Relaxed structures from a DFT study of interstitial Li inside the layer in free-standing monolayer 2H-MoTe2

They can include metastable forms and reference structures, such as a clean host or a free molecule. Learned potentials proposed many of the starting structures, and made any amorphous part.

A slab (LiMo36Te72, net moment 3 μB), relaxed in rev-vdW-DF2:
109
Lattice="21.2289 0 0 -10.6145 18.3848 0 0 0 20" pbc="T T F"
Te 0.001 2.178 8.055
Te -6.958 14.232 8.057
Te 6.96 14.233 8.057
Te 7.071 2.04 8.198
Te 10.616 2.046 8.186
Te 14.16 2.04 8.2
Te 3.529 2.061 8.19
Te 17.702 2.061 8.191
Te -1.779 5.134 8.197
Te 1.78 5.135 8.197
Te 5.314 5.114 8.18
Te 8.849 5.107 8.186
Te 12.383 5.107 8.186
Te 15.917 5.114 8.181
Te -3.532 8.176 8.179
Te 0.001 8.182 8.179
Te 3.534 8.176 8.18
Te 7.075 8.165 8.182
Te 10.615 8.18 8.199
Te 14.156 8.165 8.181
Te -5.288 11.214 8.198
Te -1.759 11.231 8.18
Te 1.762 11.232 8.18
Te 5.29 11.215 8.199
Te 8.826 11.236 8.193
Te 12.404 11.236 8.192
Te -3.508 14.296 8.198
Te 0.002 14.294 8.18
Te 3.511 14.297 8.2
Te -5.295 17.347 8.19
Te 5.298 17.348 8.192
Te -1.759 17.366 8.181
Te 1.763 17.367 8.182
Te 10.616 14.301 8.276
Te -8.845 17.362 8.275
Te 8.847 17.363 8.276
Mo 3.593 0.031 9.999
Mo 10.616 0.005 9.997
Mo 17.639 0.032 10.001
Mo 0.002 0.38 10.001
Mo -1.725 3.077 9.998
Mo 1.727 3.078 9.998
Mo 5.296 3.084 9.997
Mo 8.849 3.066 9.996
Mo 12.382 3.067 9.997
Mo 15.936 3.085 9.998
Mo 3.557 6.146 9.996
Mo 7.079 6.128 9.997
Mo 10.616 6.128 9.997
Mo 14.151 6.128 9.997
Mo 17.673 6.147 9.996
Mo 0.001 6.155 9.996
Mo -1.764 9.195 9.996
Mo 1.766 9.196 9.996
Mo 5.303 9.17 9.997
Mo 8.824 9.195 9.999
Mo 12.407 9.195 9.999
Mo 15.929 9.169 9.997
Mo -3.514 12.244 9.997
Mo 3.517 12.245 9.998
Mo 10.616 12.195 10.001
Mo -7.043 12.288 10
Mo 0.002 12.254 9.997
Mo 7.044 12.288 10.001
Mo -8.515 15.131 10.002
Mo 8.518 15.131 10.003
Mo -5.316 15.279 9.999
Mo -1.743 15.329 9.997
Mo 1.745 15.33 9.998
Mo 5.319 15.28 10.001
Li 10.616 16.343 10.001
Mo -3.527 18.366 9.997
Mo 3.529 18.365 9.999
Te 10.616 14.3 11.729
Te -8.843 17.364 11.727
Te 8.847 17.364 11.727
Te 7.072 2.041 11.796
Te 10.616 2.047 11.808
Te 14.16 2.042 11.796
Te 3.53 2.063 11.806
Te 17.701 2.063 11.807
Te -1.778 5.136 11.796
Te 1.78 5.136 11.796
Te 5.313 5.115 11.813
Te 8.848 5.107 11.807
Te 12.383 5.107 11.808
Te 15.917 5.116 11.813
Te -3.531 8.175 11.813
Te 0.001 8.182 11.812
Te 3.533 8.175 11.813
Te 7.074 8.164 11.814
Te 10.615 8.178 11.798
Te 14.157 8.164 11.814
Te -5.286 11.213 11.798
Te -1.758 11.231 11.813
Te 1.761 11.231 11.813
Te 5.288 11.213 11.799
Te 8.825 11.234 11.808
Te 12.406 11.234 11.808
Te -3.507 14.295 11.797
Te 0.001 14.294 11.814
Te 3.509 14.296 11.798
Te -5.294 17.348 11.807
Te 5.296 17.348 11.809
Te -1.759 17.366 11.814
Te 1.761 17.367 11.814
Te 0.001 2.181 11.943
Te -6.955 14.231 11.944
Te 6.958 14.232 11.945

A slab (LiMo36Te72, charge -1, net moment 2 μB), relaxed in rev-vdW-DF2:
109
Lattice="21.2289 0 0 -10.6145 18.3848 0 0 0 20" pbc="T T F"
Te -0.003 2.182 8.068
Te -6.959 14.231 8.067
Te 6.954 14.231 8.07
Te 7.062 2.038 8.199
Te 10.612 2.045 8.189
Te 14.162 2.037 8.201
Te 3.518 2.056 8.193
Te 17.704 2.056 8.195
Te -1.779 5.14 8.196
Te 1.774 5.141 8.196
Te 5.307 5.114 8.184
Te 8.844 5.108 8.19
Te 12.38 5.108 8.19
Te 15.917 5.113 8.184
Te -3.533 8.176 8.18
Te -0.002 8.186 8.179
Te 3.529 8.177 8.181
Te 7.071 8.169 8.185
Te 10.612 8.186 8.201
Te 14.153 8.168 8.184
Te -5.285 11.214 8.196
Te -1.759 11.23 8.179
Te 1.756 11.23 8.18
Te 5.281 11.214 8.198
Te 8.824 11.245 8.196
Te 12.399 11.244 8.194
Te -3.508 14.29 8.195
Te -0.001 14.292 8.18
Te 3.505 14.291 8.199
Te -5.307 17.344 8.192
Te 5.302 17.344 8.196
Te -1.766 17.364 8.184
Te 1.762 17.364 8.185
Te 10.612 14.307 8.269
Te -8.854 17.361 8.267
Te 8.848 17.361 8.27
Mo 3.574 0.023 9.998
Mo 10.612 0.001 9.997
Mo 17.65 0.023 10.001
Mo -0.002 0.363 10
Mo -1.726 3.095 9.999
Mo 1.72 3.095 9.998
Mo 5.29 3.083 9.997
Mo 8.842 3.065 9.997
Mo 12.381 3.065 9.998
Mo 15.934 3.083 9.999
Mo 7.074 6.13 9.997
Mo 10.612 6.131 9.998
Mo 14.15 6.13 9.998
Mo -0.002 6.164 9.997
Mo 3.55 6.15 9.997
Mo 17.674 6.15 9.997
Mo -1.765 9.197 9.996
Mo 1.761 9.197 9.997
Mo 5.294 9.171 9.999
Mo 8.821 9.198 9.999
Mo 12.403 9.198 9.998
Mo 15.93 9.171 9.997
Mo -3.51 12.241 9.996
Mo 3.506 12.241 9.999
Mo 10.613 12.214 10.001
Mo -7.031 12.283 9.998
Mo -0.002 12.251 9.997
Mo 7.026 12.283 10.001
Mo -8.534 15.142 10
Mo 8.53 15.14 10.002
Mo -5.306 15.267 9.997
Mo -1.746 15.324 9.997
Mo 1.742 15.324 9.999
Mo 5.303 15.268 10.001
Li 10.613 16.343 9.998
Mo -3.533 18.365 9.996
Mo 3.528 18.365 10
Te 10.614 14.307 11.733
Te -8.852 17.362 11.731
Te 8.849 17.362 11.733
Te 7.063 2.038 11.795
Te 10.611 2.045 11.805
Te 14.16 2.038 11.797
Te 3.519 2.057 11.802
Te 17.704 2.058 11.805
Te -1.779 5.142 11.799
Te 1.774 5.142 11.799
Te 5.306 5.113 11.811
Te 8.843 5.108 11.805
Te 12.38 5.108 11.806
Te 15.917 5.114 11.811
Te -3.533 8.177 11.814
Te -0.003 8.186 11.815
Te 3.528 8.176 11.815
Te 7.07 8.168 11.812
Te 10.612 8.185 11.796
Te 14.154 8.168 11.811
Te -5.284 11.213 11.798
Te -1.76 11.23 11.814
Te 1.755 11.229 11.816
Te 5.28 11.213 11.801
Te 8.824 11.244 11.805
Te 12.401 11.244 11.804
Te -3.507 14.29 11.798
Te -0.003 14.292 11.814
Te 3.503 14.291 11.801
Te -5.306 17.344 11.802
Te 5.301 17.345 11.806
Te -1.766 17.364 11.81
Te 1.76 17.364 11.812
Te -0.002 2.184 11.93
Te -6.957 14.23 11.929
Te 6.953 14.231 11.933

A slab (LiMo36Te72, charge -2, net moment 1 μB), relaxed in rev-vdW-DF2:
109
Lattice="21.2289 0 0 -10.6145 18.3848 0 0 0 20" pbc="T T F"
Te 6.949 14.225 8.044
Te 0.002 2.182 8.064
Te -6.954 14.231 8.064
Te 7.064 2.035 8.2
Te 10.617 2.041 8.197
Te 14.17 2.029 8.206
Te 17.709 2.048 8.191
Te 3.517 2.062 8.206
Te -1.775 5.133 8.207
Te 1.775 5.147 8.192
Te 5.308 5.116 8.191
Te 8.846 5.109 8.197
Te 12.384 5.107 8.193
Te 15.921 5.11 8.189
Te -3.532 8.174 8.182
Te -0.003 8.184 8.182
Te 3.526 8.178 8.184
Te 7.071 8.174 8.186
Te 10.612 8.192 8.206
Te 14.156 8.169 8.189
Te -5.287 11.217 8.207
Te -1.758 11.224 8.182
Te 1.752 11.225 8.179
Te 5.275 11.213 8.2
Te 12.398 11.248 8.19
Te 8.819 11.258 8.201
Te -3.499 14.283 8.192
Te 0 14.285 8.184
Te 3.503 14.282 8.201
Te -5.301 17.333 8.206
Te 5.314 17.329 8.201
Te -1.761 17.358 8.191
Te 1.769 17.356 8.187
Te 10.624 14.324 8.286
Te -8.837 17.369 8.262
Te 8.87 17.357 8.286
Mo 3.569 0.018 10
Mo 17.661 0.027 10
Mo 0.039 0.367 10
Mo -1.724 3.078 10
Mo 1.707 3.117 10
Mo 5.302 3.084 10
Mo 8.842 3.061 10
Mo 12.389 3.064 10
Mo 15.942 3.078 10
Mo 7.075 6.137 10
Mo 10.618 6.132 10
Mo 14.152 6.127 10
Mo 0.007 6.166 10
Mo 3.545 6.153 10
Mo 17.675 6.151 10
Mo -1.766 9.193 10
Mo 1.757 9.197 10
Mo 5.29 9.169 10
Mo 8.817 9.203 10
Mo 12.407 9.203 10
Mo 15.934 9.166 10
Mo -3.5 12.242 10
Mo -0.001 12.243 10
Mo 3.496 12.231 10
Mo 10.623 12.216 10
Mo -7.041 12.289 10
Mo 7.006 12.301 10
Mo 8.494 15.118 10
Mo -8.506 15.172 10
Mo -5.291 15.237 10
Mo 5.311 15.237 10
Mo -1.743 15.312 10.001
Mo 1.741 15.316 10
Li 10.575 16.318 9.999
Mo -3.524 18.369 10
Mo 0.007 18.379 10
Mo 3.533 18.354 10
Te 10.624 14.325 11.713
Te -8.837 17.369 11.737
Te 8.871 17.357 11.714
Te 7.064 2.035 11.801
Te 10.617 2.041 11.804
Te 14.17 2.029 11.795
Te 17.709 2.047 11.81
Te 3.517 2.062 11.795
Te -1.775 5.133 11.794
Te 1.775 5.147 11.809
Te 5.308 5.116 11.81
Te 8.846 5.109 11.804
Te 12.384 5.107 11.808
Te 15.921 5.11 11.812
Te -3.532 8.174 11.819
Te -0.003 8.184 11.818
Te 3.527 8.178 11.817
Te 7.071 8.174 11.814
Te 10.612 8.192 11.795
Te 14.155 8.169 11.812
Te -5.287 11.217 11.793
Te -1.758 11.224 11.818
Te 1.752 11.225 11.821
Te 5.276 11.213 11.8
Te 12.397 11.248 11.81
Te 8.82 11.258 11.8
Te -3.5 14.283 11.809
Te 0 14.285 11.817
Te 3.504 14.282 11.8
Te -5.301 17.334 11.794
Te 5.314 17.329 11.8
Te -1.762 17.358 11.81
Te 1.769 17.356 11.814
Te 0.002 2.182 11.936
Te -6.955 14.231 11.937
Te 6.949 14.225 11.956
